Relaxed surfaces of Sr2NiNbO6 (I4/m)

Miller indices refer to the conventional cell with roughly a = 5.5 Å, c = 8.0 Å. A slab's termination, or an adsorbate's site, needn't be the most stable one. Unless it was free, the lattice is the bulk crystal's, which may come from another functional.

A (110) slab (6 Nb, 6 Ni, 36 O and 12 Sr atoms), relaxed in r2SCAN with the first 30 atoms held:
60
Lattice="7.7002 0 0 0 8.0824 0 0 0 26.7379" pbc="T T F"
O 5.736 0 11.338
O 1.886 4.041 11.338
Nb 0 0 11.55
Ni 3.85 0 11.55
O 0 1.972 11.55
O 3.85 2.069 11.55
Ni 0 4.041 11.55
Nb 3.85 4.041 11.55
O 3.85 6.013 11.55
O 0 6.11 11.55
O 1.964 0 11.762
O 5.814 4.041 11.762
O 4.062 0 13.436
O 0.212 4.041 13.436
O 7.488 0 13.514
Sr 1.925 2.021 13.475
Sr 5.775 2.021 13.475
O 3.638 4.041 13.514
Sr 1.925 6.062 13.475
Sr 5.775 6.062 13.475
O 1.886 0 15.188
O 5.736 4.041 15.188
Ni 0 0 15.4
Nb 3.85 0 15.4
O 3.85 1.972 15.4
O 0 2.069 15.4
Nb 0 4.041 15.4
Ni 3.85 4.041 15.4
O 0 6.013 15.4
O 3.85 6.11 15.4
O 2.456 0.531 6.887
O 6.303 3.511 6.891
O 5.693 0.504 7.43
O 1.843 3.537 7.431
Nb 0.065 4.241 7.589
O 3.905 6.013 7.648
O 0.056 6.11 7.648
Nb 3.915 7.882 7.588
Ni 3.576 4.174 7.68
Ni 7.425 7.948 7.681
O 3.642 0.129 9.4
O 7.492 3.913 9.4
O 0.242 0.124 9.48
O 4.092 3.917 9.48
Sr 1.926 2.039 9.753
Sr 5.776 2.003 9.753
Sr 5.785 5.967 9.852
Sr 1.935 6.156 9.852
O 5.825 0.024 15.65
O 1.975 4.017 15.65
Sr 2.048 5.949 17.206
Sr 5.898 6.175 17.205
Sr 1.8 1.849 17.252
Sr 5.65 2.192 17.253
O 4.103 4.314 17.305
O 0.253 7.809 17.306
O 7.48 4.127 17.358
O 3.63 7.997 17.358
O 7.409 0.691 18.212
O 3.558 3.35 18.212

A (110) slab (6 Nb, 6 Ni, 36 O and 12 Sr atoms, net moment 0.3 μB), relaxed in r2SCAN with the first 30 atoms held:
60
Lattice="7.7002 0 0 0 8.0824 0 0 0 26.9503" pbc="T T F"
O 1.886 0 11.55
O 5.736 4.041 11.55
Ni 0 0 11.762
Nb 3.85 0 11.762
O 3.85 1.972 11.762
O 0 2.069 11.762
Nb 0 4.041 11.762
Ni 3.85 4.041 11.762
O 0 6.013 11.762
O 3.85 6.11 11.762
O 5.814 0 11.975
O 1.964 4.041 11.975
O 0.212 0 13.648
O 4.062 4.041 13.648
O 3.638 0 13.727
Sr 1.925 2.021 13.687
Sr 5.775 2.021 13.687
O 7.488 4.041 13.727
Sr 1.925 6.062 13.687
Sr 5.775 6.062 13.687
O 5.736 0 15.4
O 1.886 4.041 15.4
Nb 0 0 15.613
Ni 3.85 0 15.613
O 0 1.972 15.613
O 3.85 2.069 15.613
Ni 0 4.041 15.613
Nb 3.85 4.041 15.613
O 3.85 6.013 15.613
O 0 6.11 15.613
O 5.694 0 7.639
O 3.403 2.298 7.615
O 3.403 5.784 7.615
Ni 3.744 0 7.806
O 1.838 0 7.942
Nb 7.599 0 7.927
O 7.683 2 7.917
O 7.683 6.083 7.917
Nb 3.938 4.041 7.986
Ni 7.609 4.041 7.966
O 5.748 4.041 8.153
O 4.013 0 9.789
O 7.45 0 9.816
Sr 1.887 1.933 9.757
Sr 5.801 1.957 9.832
O 0.331 4.041 9.823
O 3.515 4.041 9.799
Sr 1.887 6.15 9.757
Sr 5.801 6.125 9.832
O 1.961 0 15.785
O 5.808 4.041 15.843
Sr 1.996 1.986 17.346
Sr 1.996 6.096 17.346
Sr 5.75 1.959 17.391
Sr 5.75 6.124 17.391
O 3.966 0 17.51
O 0.35 4.041 17.519
O 7.544 0 17.583
O 3.597 4.041 17.568
O 6.928 4.041 18.406

A (100) slab (4 Nb, 4 Ni, 24 O and 8 Sr atoms), relaxed in r2SCAN:
40
Lattice="5.4448 0 0 0 8.0824 0 0 0 26.0449" pbc="T T F"
O 4.4 0 7.804
O 1.348 4.041 7.892
Sr 0.14 2.062 8.83
Sr 0.14 6.021 8.83
O 2.81 2.012 8.923
O 2.81 6.071 8.923
Nb 2.994 0 8.997
Ni 2.706 4.041 8.981
O 1.159 0 9.799
O 4.336 4.041 9.907
O 1.613 4.041 10.531
O 3.88 0 10.611
Ni 0.075 0 11.619
O 0.022 2.043 11.61
O 0.022 6.039 11.61
Sr 2.719 2.034 11.667
Nb 5.43 4.041 11.657
Sr 2.719 6.048 11.667
O 3.83 4.041 12.716
O 1.629 0 12.783
O 4.339 0 13.329
O 1.095 4.041 13.261
Nb 2.739 0 14.388
Sr 0.004 2.007 14.377
O 2.702 1.998 14.434
Ni 2.649 4.041 14.426
Sr 0.004 6.075 14.377
O 2.702 6.085 14.434
O 4.289 4.041 15.434
O 1.111 0 15.514
O 3.832 0 16.138
O 1.565 4.041 16.246
Nb 5.175 4.041 17.048
Ni 0.018 0 17.064
O 5.358 2.029 17.122
O 5.358 6.053 17.122
Sr 2.584 1.979 17.214
Sr 2.584 6.103 17.214
O 1.376 0 18.152
O 3.769 4.041 18.241

A (211) slab (10 Nb, 10 Ni, 60 O and 20 Sr atoms), relaxed in r2SCAN with the first 34 atoms held:
100
Lattice="9.7454 0 0 3.6612 10.5458 0 0 0 27.0435" pbc="T T F"
Nb 3.352 1.934 11.78
Nb 5.182 7.207 11.78
O 4.987 2.877 12.349
O 6.818 8.15 12.349
O 9.084 0.074 12.392
Sr 9.9 2.9 12.363
O 10.915 5.347 12.392
Sr 11.731 8.173 12.363
O 4.044 0.259 12.568
O 5.874 5.532 12.568
Ni 6.703 3.867 12.946
Ni 8.534 9.14 12.946
O 7.532 2.203 13.324
O 9.363 7.476 13.324
O 2.492 2.387 13.5
Sr 3.506 4.834 13.529
O 8.419 4.857 13.543
O 4.322 7.66 13.5
Sr 5.337 10.107 13.529
O 10.25 10.13 13.543
Nb 8.224 0.528 14.112
Nb 10.055 5.801 14.112
Sr 5.027 1.495 14.694
O 9.86 1.472 14.68
O 6.042 3.942 14.723
O 11.69 6.745 14.68
Sr 6.858 6.768 14.694
O 7.873 9.215 14.723
O 10.747 4.126 14.899
O 12.578 9.399 14.899
Ni 1.831 2.462 15.277
Ni 3.661 7.735 15.277
O 2.659 0.797 15.655
O 4.49 6.07 15.655
O 3.826 2.075 7.365
O 5.656 7.347 7.365
O 9.314 2.866 7.809
O 11.144 8.139 7.809
Sr 8.343 0.511 7.928
Sr 10.173 5.784 7.928
Ni 5.046 1.506 8.375
Ni 6.877 6.779 8.375
O 7.778 5.114 8.575
O 9.609 10.386 8.575
O 6.645 2.482 8.815
O 8.475 7.754 8.815
Sr 1.78 2.372 8.856
O 2.6 5.166 8.889
Sr 3.611 7.645 8.856
O 4.43 10.439 8.889
Nb 8.299 3.413 9.311
Nb 10.13 8.686 9.311
O 9.989 4.325 10.049
O 11.82 9.598 10.049
O 4.174 1.439 10.056
Sr 5.022 4.313 10.055
O 6.005 6.712 10.055
Sr 6.853 9.586 10.055
O 8.926 1.652 10.215
O 10.757 6.925 10.215
Ni 0.053 0.007 10.597
Ni 1.884 5.28 10.597
O 2.691 3.601 10.987
O 4.522 8.874 10.987
O 7.396 3.816 11.135
O 9.227 9.089 11.135
O 1.674 0.962 11.188
Sr 6.623 0.979 11.241
O 3.505 6.235 11.188
Sr 8.454 6.251 11.241
O 7.406 0.973 15.807
Sr 8.257 3.469 15.82
O 9.237 6.246 15.807
Sr 10.088 8.742 15.82
O 3.502 3.432 15.895
O 5.333 8.705 15.895
Nb 5.164 4.384 16.643
Nb 6.995 9.657 16.643
Sr 0.133 0.058 16.917
Sr 1.963 5.331 16.917
O 4.955 0.133 17.058
O 1.14 2.51 17.13
O 6.786 5.406 17.058
O 2.97 7.782 17.13
O 5.805 2.72 17.326
O 7.635 7.993 17.326
Ni 6.708 1.029 17.62
Ni 8.538 6.302 17.62
O 9.34 4.623 18.141
O 4.148 4.91 18.114
O 11.17 9.896 18.141
O 5.979 10.183 18.114
Sr 3.381 1.997 18.217
Sr 5.211 7.27 18.217
O 8.431 1.788 18.383
O 10.262 7.061 18.383
Nb 9.869 2.933 18.663
Nb 11.7 8.206 18.663
O 1.461 2.686 19.844
O 3.292 7.958 19.843

A (103) slab (10 Nb, 10 Ni, 60 O and 20 Sr atoms), relaxed in r2SCAN with the first 32 atoms held:
100
Lattice="5.4448 0 0 0 18.2248 0 0 0 27.4193" pbc="T T F"
Nb 0 6.672 11.926
Nb 2.722 15.785 11.926
Sr 2.722 0.896 12.529
O 3.906 5.562 12.475
Sr 0 10.009 12.529
O 1.183 14.674 12.475
O 0 0.918 12.573
O 1.239 5.293 12.608
O 2.722 10.03 12.573
O 3.961 14.405 12.608
Ni 2.722 4.232 13.133
Ni 0 13.345 13.133
O 4.206 3.172 13.658
O 0 7.547 13.693
Sr 2.722 7.568 13.737
O 1.484 12.284 13.658
Sr 0 16.681 13.737
O 2.722 16.659 13.693
O 1.539 2.903 13.791
O 4.262 12.015 13.791
Nb 0 1.792 14.34
Nb 2.722 10.905 14.34
O 3.906 0.682 14.89
Sr 0 5.128 14.944
O 1.183 9.794 14.89
Sr 2.722 14.241 14.944
O 1.239 0.413 15.023
O 2.722 5.15 14.988
O 3.961 9.525 15.023
O 0 14.262 14.988
Ni 0 8.465 15.548
Ni 2.722 17.577 15.548
O 5.331 6.262 7.381
O 2.61 15.375 7.382
O 2.691 1.307 7.86
Sr 0.025 1.447 7.94
O 5.414 10.419 7.86
Sr 2.747 10.559 7.94
Ni 0.033 4.954 8.425
Ni 2.756 14.067 8.425
O 1.508 3.787 8.682
O 4.23 12.899 8.682
O 4.296 3.503 8.804
O 1.574 12.615 8.803
Sr 0.018 8.243 8.978
Sr 2.74 17.355 8.978
O 2.734 8.325 9.057
O 0.011 17.438 9.057
Nb 2.742 2.507 9.371
Nb 0.019 11.619 9.37
O 0.001 5.78 10.141
O 2.723 14.892 10.141
O 4.033 1.114 10.241
O 1.184 1.36 10.154
Sr 2.731 5.829 10.171
O 1.31 10.227 10.241
O 3.906 10.472 10.154
Sr 0.009 14.942 10.171
Ni 0.007 0.024 10.728
Ni 2.73 9.136 10.728
O 2.741 3.365 11.171
O 4.186 8.043 11.242
O 0.019 12.478 11.17
O 1.464 17.155 11.242
O 1.525 7.807 11.349
O 4.248 16.919 11.349
Sr 5.434 3.3 11.36
Sr 2.711 12.412 11.36
O 1.487 7.414 16.014
O 4.209 16.527 16.014
O 5.441 2.649 16.107
Sr 2.721 2.794 16.063
O 2.718 11.762 16.107
Sr 5.444 11.906 16.063
O 4.284 7.14 16.233
O 1.562 16.253 16.233
Nb 2.707 5.988 16.894
Nb 5.43 15.1 16.894
Sr 0.011 0.168 17.213
Sr 2.734 9.281 17.213
O 1.109 4.984 17.341
O 3.831 14.096 17.341
O 2.774 0.247 17.463
O 3.937 4.634 17.504
O 0.051 9.359 17.463
O 1.215 13.746 17.504
Ni 0.007 3.494 17.913
Ni 2.729 12.607 17.913
O 2.69 7.103 18.428
O 5.412 16.215 18.428
O 1.541 2.542 18.508
O 4.263 11.655 18.508
Sr 5.41 7.002 18.567
Sr 2.688 16.115 18.567
O 4.483 2.046 18.815
O 1.761 11.158 18.815
Nb 2.804 1.29 19.034
Nb 0.081 10.402 19.034
O 5.289 9.032 20.177
O 2.566 18.145 20.177
